Relaxed structures from a DFT study of an O vacancy near the interface of Hf0.5Zr0.5O2/SiO2 on Si(001)

They can include metastable forms and reference structures, such as a clean host or a free molecule. Learned potentials proposed many of the starting structures, and made any amorphous part.

A periodic cell (H4Hf17O129Si122Zr16, charge +2), relaxed in HSE06:
288
Lattice="10.8885 0 0 0 10.8885 0 1.0861 -0.355 38.0228" pbc="T T T"
O 2.923 2.693 0.135
O 8.429 8.118 0.197
Si 4.096 3.821 0.309
Si 9.591 9.255 0.288
Si 2.085 7.037 0.378
Si 4.178 9.367 0.433
Si 1.673 1.699 0.476
Si 7.574 1.785 0.617
Si 7.325 6.988 0.6
Si 9.251 3.553 0.663
Si 2.911 0.024 1.649
Si 0.338 8.124 1.577
Si 8.572 0.002 1.724
Si 5.741 2.77 1.687
Si 3.097 5.443 1.722
Si 5.708 8.195 1.774
Si 0.181 2.747 1.895
Si 8.411 5.374 1.863
Si 4.345 1.364 3.007
Si 9.881 6.785 3.045
Si 1.612 9.515 3.033
Si 1.636 4.151 3.095
Si 4.413 6.786 3.139
Si 7.117 9.569 3.068
Si 9.855 1.275 3.219
Si 6.995 4.095 3.189
Si 5.709 0.019 4.406
Si 2.998 2.727 4.396
Si 2.991 8.171 4.407
Si 8.478 8.157 4.391
Si 8.418 2.691 4.458
Si 0.3 5.477 4.477
Si 0.326 10.819 4.517
Si 5.709 5.457 4.556
Si 1.672 1.363 5.804
Si 7.05 1.356 5.804
Si 4.316 4.071 5.821
Si 9.8 4.08 5.791
Si 1.646 6.838 5.811
Si 7.124 6.829 5.82
Si 4.359 9.532 5.778
Si 9.802 9.488 5.819
Si 8.428 -0.011 7.131
Si 0.277 2.717 7.146
Si 3.018 0.008 7.169
Si 5.7 2.721 7.153
Si 8.456 5.439 7.174
Si 2.979 5.461 7.156
Si 0.272 8.149 7.181
Si 5.729 8.182 7.153
Si 4.374 1.372 8.534
Si 9.778 1.355 8.491
Si 1.621 4.107 8.503
Si 7.059 4.077 8.508
Si 4.358 6.804 8.507
Si 9.804 6.8 8.548
Si 1.632 9.524 8.509
Si 7.089 9.542 8.516
Si 11.115 -0.029 9.838
Si 3.011 2.777 9.845
Si 5.751 0.018 9.876
Si 8.403 2.701 9.859
Si 5.707 5.439 9.871
Si 11.156 5.435 9.892
Si 3.008 8.175 9.866
Si 8.426 8.172 9.884
Si 1.615 1.375 11.079
Si 9.735 4.083 11.198
Si 1.637 6.817 11.223
Si 7.041 6.816 11.225
Si 4.407 9.533 11.204
Si 7.079 1.355 11.293
Si 4.37 4.1 11.278
Si 9.76 9.533 11.273
Si 3.02 0.084 12.407
Si 11.106 2.65 12.43
Si 3.015 5.511 12.606
Si 8.392 5.465 12.572
Si 5.728 8.177 12.632
Si 11.159 8.168 12.583
Si 8.378 -0.044 12.698
Si 5.726 2.724 12.66
Si 1.57 4.04 13.702
Si 1.716 9.605 13.745
Si 4.327 1.311 13.937
Si 9.827 1.326 13.928
Si 9.774 6.817 13.938
Si 7.06 4.129 14.016
Si 4.298 6.92 14.048
Si 7.042 9.48 14.15
Si 2.658 2.513 15.055
Si 10.976 5.178 15.065
Si 0.602 0.186 15.152
Si 8.768 2.98 15.175
Si 3.323 8.773 15.219
Si 5.137 10.395 15.238
Si 5.897 5.768 15.304
Si 8.269 7.851 15.457
O 1.61 1.387 15.607
O 9.886 4.082 15.686
O 7.099 6.764 15.78
H 0.874 5.795 16.157
O 3.062 3.34 16.401
O 8.186 2.224 16.509
H 5.418 -0.072 16.642
O 11.237 10.25 16.557
O 5.156 5.396 16.715
O 2.532 8.655 16.694
O 8.927 8.123 16.957
Si 1.317 9.361 17.517
Si 2.588 3.401 17.936
Si 7.87 2.733 17.998
O 6.474 3.544 17.956
O 10.042 5.941 17.99
O 1.07 4.001 18.089
Si 5.31 4.648 18.116
Si 9.811 7.533 18.18
O 11.251 8.261 18.229
O 9.216 3.505 18.52
O 2.652 1.924 18.569
O 3.822 4.221 18.63
Si 10.5 4.519 18.615
O 1.978 10.263 18.698
O 7.504 1.504 18.962
O 5.91 5.577 19.315
Si 2.041 0.775 19.49
O 9.045 7.755 19.638
O 11.418 1.264 19.876
O 6.638 10.107 19.983
O 10.7 4.766 20.208
Si 7.514 0.572 20.253
O 9.093 0.253 20.521
Si 6.309 5.208 20.828
O 2.891 0.631 20.863
Si 10.377 1.04 21.055
O 7.765 4.614 21.179
Si 9.178 8.005 21.227
Hf 5.957 8.809 21.264
O 5.23 4.168 21.486
O 6.259 6.675 21.544
O 7.023 1.257 21.63
O 3.219 5.787 21.739
O 10.306 8.995 21.661
Zr 9.696 4.499 21.79
O 10.008 2.425 21.903
O 4.119 8.269 21.994
O 7.799 8.545 22.008
O 9.32 6.616 22.119
O 2.772 3.197 22.212
Si 3.843 4.386 22.244
O 1.519 7.728 22.195
O 11.071 0.329 22.349
Si 2.978 7.211 22.433
O 5.444 10.244 22.587
Hf 3.043 1.087 22.753
Zr 0.664 9.267 23.143
O 11.224 4.824 23.19
Zr 7.522 6.626 23.316
O 2.567 10.01 23.312
Hf 6.529 0.893 23.5
O 4.815 1.932 23.557
O 1.54 1.873 23.794
Hf 10.388 1.6 23.929
O 3.804 4.588 23.917
O 6.404 5.024 23.911
O 8.357 2.014 24.029
O 8.796 4.898 23.986
O 3.283 7.206 24.11
O 5.83 7.605 24.127
Zr 4.419 9.208 24.123
Hf 1.786 3.873 24.216
Zr 10.36 6.065 24.747
O 11.41 7.871 24.713
O 10.569 -0.2 24.775
O 8.641 7.464 24.813
O 6.176 10.204 24.917
O 3.651 0.382 25.129
Zr 7.471 3.647 25.069
Hf 4.979 5.951 25.056
O 10.922 3.099 25.305
O 6.505 1.732 25.536
O 1.307 5.518 25.504
Zr 4.465 2.252 25.698
O 2.634 3.06 25.97
O 5.532 4.06 26.042
Hf 2.08 7.357 26.044
O 3.63 8.808 26.048
O 6.616 6.33 26.426
O 3.685 6.079 26.599
O 8.573 9.785 26.563
Zr 6.8 -0.175 26.748
O 9.701 6.04 26.65
Hf 8.239 7.614 26.795
Hf 10.482 10.486 26.793
O 1.39 0.816 26.925
O 1.202 9.157 26.922
Zr 2.981 10.528 26.909
O 7.917 3.789 26.995
O 9.866 1.496 27.141
Hf 0.858 2.759 27.179
O 4.633 0.991 27.388
O 6.449 8.896 27.61
Zr 6.424 4.962 27.957
O 1.775 6.883 28.123
O 9.904 7.953 28.09
O 7.192 1.182 28.236
O 10.318 3.963 28.275
Hf 8.802 2.555 28.444
O 2.15 3.824 28.408
O 4.811 3.764 28.596
Zr 3.292 5.516 28.557
O 7.959 6.202 28.634
Hf 9.882 5.916 28.782
O 5.112 6.495 28.936
O 2.763 9.688 28.884
O 10.572 10.342 28.948
Zr 11.665 8.548 29.002
Zr 5.508 1.912 29.232
O 0.84 1.878 29.434
Hf 5.666 8.431 29.391
O 7.21 3.462 29.494
O 5.288 10.531 29.718
O 3.624 1.526 29.95
Hf 2.269 2.98 30.244
O 10.89 7.059 30.271
O 9.202 1.892 30.352
O 2.786 5.176 30.492
O 7.256 8.348 30.483
Zr 10.781 0.509 30.624
Hf 3.455 10.408 30.551
O 9.44 4.646 30.858
O 1.053 9.365 30.938
O 4.347 8.546 30.982
O 5.76 2.535 31.332
Zr 7.824 3.184 31.472
O 1.856 0.878 31.713
O 0.934 3.656 31.717
O 3.43 3.427 32.132
Si 10.463 4.472 32.063
Si 7.353 8.389 32.061
O 9.67 -0.164 32.201
O 7.106 4.929 32.248
Hf 11.345 7.875 32.176
O 2.392 7.218 32.406
Zr 2.298 5.118 32.498
Si 4.754 2.638 32.611
O 8.491 7.313 32.557
O 7.765 1.614 32.661
O 11.153 5.816 32.676
O 7.252 9.847 32.662
O 6.138 7.423 32.821
O 3.127 9.879 32.822
O 4.179 1.149 32.941
Si 8.326 0.165 33.042
Hf 4.042 8.154 33.008
Si 2.674 0.537 33.09
Si 7.345 6.208 33.126
O 9.757 3.611 33.251
O 5.381 3.336 33.926
O 11.04 8.766 33.896
O 1.901 0.755 34.444
O 2.795 5.265 34.374
O 8.346 0.104 34.66
O 7.554 5.894 34.657
O 3.757 7.576 34.841
Si 10.071 3.425 34.906
O 11.598 2.874 35.176
O 3.523 2.488 35.423
O 8.839 2.536 35.387
Si 10.92 8.191 35.42
Si 5.143 2.797 35.473
O 9.876 4.901 35.505
Si 2.703 6.477 35.465
O 1.22 7.101 35.485
O 9.481 7.449 35.457
O 6.259 1.591 35.552
Si 2.007 1.911 35.601
Si 7.862 1.267 35.69
Si 8.756 6.053 35.752
O 5.479 3.791 36.707
O 11.032 9.192 36.697
O 2.938 5.923 36.949
O 1.926 1.219 37.044
O 8.189 0.806 37.176
O 8.015 5.963 37.163
H 5.906 9.59 37.242
H 10.818 3.59 37.345
O 4.186 7.88 37.946

A periodic cell (H4Hf17O129Si122Zr16, charge +2), relaxed in HSE06:
288
Lattice="10.8885 0 0 0 10.8885 0 1.0861 -0.355 38.0228" pbc="T T T"
O 2.959 2.676 0.115
O 8.465 8.104 0.204
Si 4.131 3.805 0.295
Si 2.167 7.056 0.297
Si 9.637 9.23 0.289
Si 1.709 1.685 0.467
Si 4.261 9.406 0.452
Si 7.602 1.766 0.614
Si 7.361 6.977 0.613
Si 9.281 3.538 0.656
Si 0.399 8.102 1.546
Si 2.954 0.03 1.657
Si 8.615 -0.012 1.716
Si 5.777 2.764 1.683
Si 3.122 5.439 1.672
Si 5.758 8.197 1.787
Si 0.215 2.737 1.883
Si 8.451 5.361 1.863
Si 4.381 1.369 3.011
Si 9.931 6.776 3.028
Si 1.652 9.503 3.017
Si 1.669 4.154 3.071
Si 4.434 6.78 3.113
Si 7.166 9.566 3.075
Si 9.89 1.269 3.21
Si 7.028 4.088 3.185
Si 5.747 0.016 4.403
Si 3.031 2.735 4.386
Si 8.526 8.15 4.383
Si 3.023 8.163 4.397
Si 8.451 2.683 4.451
Si 0.338 5.47 4.468
Si 5.733 5.454 4.538
Si 0.361 10.808 4.503
Si 1.703 1.36 5.788
Si 7.084 1.353 5.802
Si 4.347 4.073 5.815
Si 9.833 4.074 5.78
Si 1.679 6.833 5.804
Si 7.154 6.824 5.802
Si 4.392 9.527 5.767
Si 9.839 9.484 5.814
Si 8.461 -0.016 7.125
Si 0.307 2.711 7.136
Si 5.729 2.72 7.146
Si 5.761 8.177 7.142
Si 3.048 0.005 7.156
Si 8.484 5.435 7.161
Si 3.01 5.46 7.152
Si 0.305 8.144 7.175
Si 4.401 1.37 8.525
Si 9.807 1.353 8.484
Si 1.649 4.103 8.494
Si 7.086 4.076 8.5
Si 4.388 6.803 8.501
Si 9.83 6.797 8.537
Si 1.663 9.523 8.501
Si 7.118 9.538 8.508
Si 11.143 -0.032 9.831
Si 3.037 2.773 9.836
Si 5.778 0.015 9.866
Si 8.428 2.699 9.851
Si 0.292 5.431 9.881
Si 5.735 5.436 9.864
Si 3.037 8.174 9.859
Si 8.452 8.168 9.877
Si 1.64 1.374 11.073
Si 9.758 4.083 11.19
Si 1.661 6.815 11.213
Si 7.067 6.814 11.22
Si 4.433 9.534 11.197
Si 7.102 1.353 11.284
Si 4.394 4.098 11.27
Si 9.785 9.53 11.266
Si 3.047 0.085 12.4
Si 11.125 2.649 12.42
Si 3.037 5.509 12.597
Si 8.416 5.465 12.568
Si 5.751 8.175 12.626
Si 11.182 8.163 12.576
Si 8.4 -0.047 12.69
Si 5.749 2.722 12.653
Si 1.586 4.041 13.691
Si 1.739 9.604 13.732
Si 4.348 1.314 13.935
Si 9.844 1.327 13.918
Si 9.794 6.819 13.938
Si 7.081 4.128 14.009
Si 4.318 6.918 14.041
Si 7.061 9.479 14.144
Si 2.67 2.516 15.046
Si 0.62 0.184 15.134
Si 10.995 5.175 15.062
Si 8.785 2.978 15.173
Si 3.342 8.773 15.21
Si 5.157 10.396 15.232
Si 5.916 5.765 15.299
Si 8.285 7.853 15.457
O 1.629 1.382 15.596
O 9.906 4.078 15.682
O 7.116 6.764 15.774
H 0.892 5.79 16.156
O 3.055 3.356 16.389
O 8.199 2.223 16.507
O 11.245 10.242 16.533
H 5.439 -0.076 16.637
O 5.175 5.388 16.708
O 2.547 8.656 16.683
O 8.932 8.131 16.96
Si 1.325 9.36 17.499
Si 2.583 3.414 17.924
Si 7.875 2.727 17.997
O 6.469 3.522 17.954
O 10.039 5.949 17.991
O 1.069 4.017 18.091
Si 5.316 4.638 18.11
Si 9.819 7.541 18.182
O 11.265 8.259 18.215
O 2.636 1.932 18.544
O 9.213 3.515 18.517
O 3.822 4.223 18.62
Si 10.496 4.527 18.617
O 1.973 10.271 18.678
O 7.529 1.498 18.965
O 5.917 5.564 19.309
Si 2.024 0.785 19.465
O 9.072 7.774 19.648
O 11.398 1.27 19.854
O 6.636 10.117 19.995
O 10.688 4.771 20.211
Si 7.509 0.581 20.269
O 9.084 0.263 20.569
O 2.879 0.644 20.833
Si 6.287 5.208 20.832
Si 10.383 1.055 21.059
O 7.745 4.627 21.203
Si 9.176 8.016 21.24
Hf 5.939 8.809 21.263
O 5.197 4.173 21.481
O 6.223 6.676 21.541
O 6.992 1.281 21.631
O 3.193 5.807 21.742
O 10.273 9.029 21.709
Zr 9.684 4.51 21.796
O 10.007 2.437 21.91
O 4.096 8.287 21.995
O 7.781 8.53 22.001
O 9.323 6.624 22.125
O 2.734 3.215 22.192
Si 3.808 4.399 22.235
O 1.499 7.751 22.209
O 11.13 0.366 22.339
Si 2.958 7.231 22.44
O 5.467 10.224 22.602
Hf 2.985 1.113 22.72
O 11.206 4.836 23.197
Zr 11.547 9.297 23.163
Zr 7.5 6.625 23.305
O 2.573 10.038 23.32
Hf 6.503 0.9 23.502
O 4.757 1.894 23.554
O 1.533 1.905 23.826
Hf 10.378 1.625 23.937
O 3.779 4.591 23.91
O 6.379 5.025 23.904
O 8.342 2.018 24.034
O 8.775 4.908 23.984
O 3.263 7.223 24.118
O 5.81 7.609 24.124
Zr 4.403 9.223 24.142
Hf 1.766 3.9 24.24
Zr 10.336 6.09 24.738
O 11.392 7.901 24.731
O 10.564 -0.18 24.762
O 8.617 7.48 24.797
O 6.138 10.217 24.94
Hf 4.959 5.954 25.049
Zr 7.447 3.652 25.071
O 3.614 0.378 25.202
O 10.902 3.115 25.32
O 6.468 1.746 25.524
O 1.278 5.543 25.512
Zr 4.425 2.24 25.706
O 2.612 3.095 26.002
O 5.508 4.066 26.039
Hf 2.058 7.378 26.059
O 3.619 8.811 26.081
O 6.591 6.337 26.411
O 8.553 9.811 26.538
O 9.663 6.043 26.633
O 3.659 6.076 26.599
Zr 6.778 -0.173 26.766
Hf 8.208 7.635 26.777
Hf 10.466 10.502 26.792
O 1.377 0.828 26.946
O 1.193 9.174 26.946
O 7.897 3.796 26.995
Zr 2.959 10.523 26.968
O 9.848 1.512 27.132
Hf 0.837 2.766 27.197
O 4.611 1.02 27.419
O 6.467 8.882 27.619
Zr 6.4 4.969 27.94
O 1.756 6.895 28.13
O 9.872 7.965 28.06
O 7.171 1.202 28.226
O 10.292 3.966 28.278
Hf 8.781 2.554 28.453
O 2.116 3.828 28.465
Zr 3.264 5.52 28.535
O 4.781 3.78 28.582
O 7.916 6.226 28.625
Hf 9.839 5.915 28.753
O 5.084 6.488 28.932
O 10.518 10.363 28.91
Zr 11.597 8.554 29.022
O 2.688 9.703 28.985
Zr 5.49 1.957 29.22
Hf 5.694 8.395 29.41
O 11.688 1.876 29.453
O 7.179 3.477 29.486
O 5.313 10.502 29.678
O 3.629 1.532 29.977
O 10.817 7.014 30.237
Hf 2.225 2.941 30.281
O 9.144 1.885 30.356
O 2.782 5.234 30.517
O 7.266 8.323 30.525
Zr 10.731 0.476 30.635
Hf 3.542 10.41 30.582
O 9.403 4.617 30.887
O 4.415 8.53 31.023
O 11.651 9.38 30.952
O 5.71 2.581 31.324
Zr 7.787 3.185 31.476
O 1.8 0.886 31.708
O 0.928 3.699 31.715
Si 10.435 4.454 32.086
Si 7.29 8.395 32.108
O 9.585 -0.164 32.204
O 3.379 3.481 32.198
O 2.176 7.342 32.229
Hf 11.102 7.887 32.172
O 7.115 4.937 32.273
Zr 2.273 5.243 32.411
Si 4.706 2.658 32.611
O 8.477 7.352 32.605
O 7.696 1.625 32.679
O 11.099 5.807 32.715
O 3.099 9.856 32.708
O 7.167 9.862 32.678
O 4.134 1.152 32.891
O 6.115 7.397 32.868
Si 8.251 0.171 33.048
Hf 3.903 8.019 33.003
Si 2.643 0.492 33.062
Si 7.334 6.21 33.161
O 9.761 3.559 33.266
O 5.38 3.313 33.925
O 10.983 8.795 33.911
O 3.333 5.96 34.02
O 1.921 0.714 34.446
O 8.308 0.089 34.664
O 7.57 5.879 34.684
Si 10.076 3.385 34.914
O 3.645 8.2 34.953
O 11.618 2.853 35.169
O 3.509 2.522 35.409
O 8.85 2.501 35.412
Si 2.856 6.838 35.389
O 1.258 7.067 35.365
Si 10.944 8.168 35.407
Si 5.144 2.791 35.471
O 9.888 4.861 35.516
O 9.523 7.403 35.486
O 6.25 1.582 35.577
Si 2.02 1.877 35.591
Si 7.85 1.246 35.706
Si 8.779 6.019 35.772
O 5.493 3.794 36.695
O 11.1 9.139 36.7
O 3.11 6.077 36.775
O 1.959 1.192 37.038
O 8.189 0.777 37.188
O 8.041 5.939 37.185
H 10.853 3.578 37.34
H 5.997 9.636 37.271
O 4.276 7.916 37.968

A periodic cell (H4Hf17O129Si122Zr16, charge +1, net moment 1 μB), relaxed in HSE06:
288
Lattice="10.8885 0 0 0 10.8885 0 1.0861 -0.355 38.0228" pbc="T T T"
O 2.914 2.69 0.163
O 8.411 8.123 0.247
Si 4.082 3.822 0.301
Si 9.558 9.276 0.314
Si 2.066 7.035 0.374
Si 4.171 9.359 0.438
Si 1.67 1.68 0.465
Si 7.567 1.794 0.62
Si 7.325 6.964 0.601
Si 9.251 3.552 0.668
Si 0.323 8.132 1.577
Si 2.909 0.019 1.656
Si 8.546 0.01 1.748
Si 5.73 2.776 1.687
Si 3.082 5.442 1.722
Si 5.699 8.175 1.771
Si 0.176 2.729 1.889
Si 8.411 5.365 1.88
Si 4.34 1.363 3.009
Si 1.603 9.511 3.036
Si 1.626 4.141 3.091
Si 4.399 6.778 3.142
Si 9.877 6.787 3.05
Si 7.097 9.558 3.074
Si 9.845 1.276 3.23
Si 6.986 4.09 3.197
Si 5.696 0.013 4.411
Si 2.99 2.724 4.398
Si 2.98 8.166 4.411
Si 8.467 8.154 4.396
Si 8.409 2.689 4.468
Si 0.293 5.47 4.477
Si 0.317 10.815 4.522
Si 5.699 5.453 4.56
Si 7.041 1.349 5.809
Si 1.663 1.361 5.807
Si 4.306 4.067 5.825
Si 9.791 4.079 5.797
Si 1.637 6.831 5.813
Si 7.113 6.826 5.824
Si 4.345 9.529 5.784
Si 9.792 9.484 5.823
Si 8.419 -0.016 7.136
Si 3.006 0.005 7.174
Si 0.268 2.715 7.15
Si 5.69 2.716 7.156
Si 8.446 5.438 7.179
Si 2.97 5.457 7.161
Si 0.262 8.143 7.183
Si 5.718 8.18 7.157
Si 4.363 1.369 8.539
Si 9.768 1.352 8.495
Si 1.611 4.104 8.508
Si 7.048 4.073 8.512
Si 4.348 6.8 8.511
Si 1.621 9.52 8.513
Si 7.079 9.538 8.521
Si 9.793 6.797 8.553
Si 11.105 -0.032 9.842
Si 3.001 2.774 9.85
Si 5.741 0.016 9.88
Si 8.393 2.698 9.864
Si 5.697 5.435 9.875
Si 11.145 5.432 9.897
Si 2.998 8.172 9.869
Si 8.416 8.168 9.89
Si 1.605 1.372 11.084
Si 9.725 4.079 11.204
Si 1.627 6.814 11.226
Si 7.032 6.811 11.231
Si 4.396 9.532 11.207
Si 7.069 1.353 11.298
Si 4.36 4.098 11.283
Si 9.75 9.53 11.278
Si 3.011 0.081 12.412
Si 11.096 2.647 12.436
Si 3.006 5.51 12.61
Si 8.38 5.459 12.579
Si 5.718 8.176 12.634
Si 11.15 8.165 12.586
Si 8.368 -0.046 12.702
Si 5.716 2.722 12.666
Si 1.561 4.038 13.706
Si 1.706 9.603 13.749
Si 4.317 1.31 13.942
Si 9.816 1.323 13.933
Si 9.765 6.814 13.94
Si 7.048 4.125 14.027
Si 4.288 6.921 14.05
Si 7.033 9.476 14.154
Si 2.649 2.514 15.061
Si 10.967 5.175 15.069
Si 0.591 0.183 15.157
Si 8.756 2.973 15.187
Si 3.313 8.774 15.225
Si 5.129 10.394 15.242
Si 5.884 5.769 15.31
Si 8.264 7.848 15.461
O 1.6 1.386 15.603
O 9.876 4.079 15.68
O 7.091 6.763 15.776
H 0.865 5.794 16.159
O 3.05 3.339 16.406
O 8.184 2.213 16.52
H 5.412 -0.073 16.644
O 11.23 10.25 16.559
O 5.133 5.411 16.715
O 2.524 8.659 16.697
O 8.925 8.123 16.952
Si 1.31 9.367 17.528
Si 2.58 3.403 17.945
O 6.472 3.564 17.919
Si 7.86 2.741 18.007
O 10.037 5.944 17.988
O 1.063 4.007 18.088
Si 5.304 4.659 18.118
Si 9.802 7.534 18.188
O 11.244 8.262 18.227
O 9.212 3.51 18.51
O 2.644 1.925 18.571
O 3.818 4.223 18.628
Si 10.495 4.524 18.628
O 1.974 10.272 18.699
O 7.467 1.53 18.978
O 5.91 5.587 19.305
Si 2.039 0.78 19.508
O 9.028 7.768 19.63
O 11.417 1.268 19.882
O 6.622 10.12 19.985
O 10.697 4.772 20.212
Si 7.502 0.581 20.263
O 9.087 0.268 20.488
Si 6.318 5.225 20.823
O 2.896 0.633 20.87
Si 10.363 1.048 21.056
O 7.77 4.608 21.143
Si 9.173 8.019 21.224
Hf 5.954 8.83 21.29
O 5.231 4.19 21.472
O 6.282 6.696 21.527
O 7.03 1.254 21.648
O 10.318 8.996 21.632
O 3.216 5.802 21.719
Zr 9.688 4.503 21.805
O 9.999 2.435 21.896
O 4.112 8.28 21.96
O 7.807 8.577 22.014
O 9.306 6.623 22.099
O 2.792 3.2 22.202
Si 3.845 4.406 22.234
O 1.516 7.735 22.189
O 11.038 0.327 22.349
Si 2.978 7.226 22.421
O 5.416 10.272 22.599
Hf 3.068 1.09 22.769
Zr 11.546 9.274 23.143
O 11.229 4.827 23.178
Zr 7.528 6.649 23.328
O 2.559 10.016 23.307
Hf 6.536 0.896 23.529
O 4.828 1.947 23.579
O 1.543 1.872 23.766
Hf 10.39 1.601 23.94
O 3.8 4.62 23.897
O 6.41 5.039 23.883
O 8.361 2.025 24.026
O 8.801 4.909 23.97
O 3.289 7.234 24.095
O 5.832 7.628 24.107
Zr 4.405 9.228 24.144
Hf 1.794 3.874 24.209
Zr 10.37 6.068 24.748
O 11.413 7.876 24.707
O 10.575 -0.202 24.765
O 8.66 7.482 24.801
O 6.182 10.206 24.924
Hf 4.984 5.96 25.04
O 3.657 0.37 25.131
Zr 7.467 3.656 25.064
O 10.941 3.103 25.295
O 6.519 1.729 25.547
O 1.319 5.523 25.49
Zr 4.476 2.237 25.729
O 2.649 3.056 25.942
O 5.535 4.061 26.01
Hf 2.085 7.362 26.05
O 3.643 8.81 26.066
O 6.642 6.312 26.387
O 9.708 6.034 26.636
O 3.692 6.094 26.57
O 8.572 9.8 26.551
Zr 6.79 -0.186 26.773
Hf 8.245 7.624 26.789
Hf 10.486 10.483 26.798
O 1.404 0.815 26.904
O 1.214 9.16 26.92
Zr 2.975 10.515 26.945
O 7.934 3.785 26.977
O 9.881 1.502 27.118
Hf 0.874 2.753 27.186
O 4.648 0.964 27.393
O 6.48 8.855 27.595
Zr 6.439 4.956 27.942
O 1.784 6.892 28.107
O 9.901 7.961 28.061
O 7.211 1.186 28.227
O 10.335 3.959 28.257
Hf 8.824 2.546 28.444
O 2.193 3.79 28.377
Zr 3.288 5.51 28.541
O 4.84 3.732 28.554
O 7.958 6.221 28.619
Hf 9.885 5.906 28.773
O 5.145 6.451 28.899
O 2.7 9.732 28.937
O 10.566 10.36 28.91
Zr 11.634 8.548 29.024
Zr 5.537 1.934 29.242
O 0.861 1.883 29.431
Hf 5.737 8.367 29.399
O 7.235 3.478 29.479
O 5.349 10.48 29.68
O 3.676 1.528 29.969
O 10.866 7.025 30.231
O 9.198 1.877 30.342
Hf 2.294 2.999 30.26
O 2.754 5.184 30.417
O 7.328 8.345 30.5
Zr 10.822 0.491 30.627
Hf 3.557 10.39 30.559
O 9.475 4.61 30.842
O 4.375 8.47 30.906
O 11.726 9.369 30.948
O 5.798 2.544 31.329
Zr 7.866 3.183 31.466
O 1.874 0.854 31.698
O 0.985 3.678 31.702
O 3.478 3.492 32.097
Si 10.511 4.46 32.05
Si 7.405 8.414 32.079
O 9.696 -0.111 32.228
O 7.195 4.945 32.242
Hf 11.158 7.884 32.21
O 2.186 7.352 32.413
Zr 2.363 5.262 32.497
Si 4.758 2.663 32.591
O 8.579 7.356 32.574
O 7.776 1.645 32.697
O 11.106 5.829 32.673
O 3.193 9.838 32.703
O 7.292 9.875 32.659
O 6.229 7.426 32.827
O 4.185 1.169 32.917
Hf 4.041 7.948 32.935
Si 8.35 0.197 33.055
Si 2.714 0.464 33.054
Si 7.419 6.221 33.122
O 9.804 3.575 33.236
O 5.387 3.338 33.926
O 10.971 8.807 33.946
O 1.966 0.678 34.433
O 2.563 5.224 34.443
O 8.364 0.114 34.676
O 7.623 5.885 34.651
O 3.771 7.478 34.816
Si 10.105 3.398 34.882
O 11.599 2.783 35.184
O 3.536 2.456 35.434
O 8.848 2.554 35.399
Si 5.146 2.79 35.459
O 9.939 4.879 35.497
Si 2.66 6.468 35.477
O 9.504 7.438 35.53
Si 10.905 8.248 35.464
O 6.273 1.597 35.566
Si 2.029 1.848 35.574
O 1.248 7.229 35.608
Si 7.876 1.282 35.69
Si 8.812 6.02 35.758
O 5.466 3.783 36.708
O 10.957 9.267 36.741
O 1.949 1.173 37.035
O 2.925 5.908 36.968
O 8.195 0.817 37.184
O 8.062 5.909 37.171
H 5.903 9.586 37.254
H 10.824 3.6 37.357
O 4.17 7.881 37.961
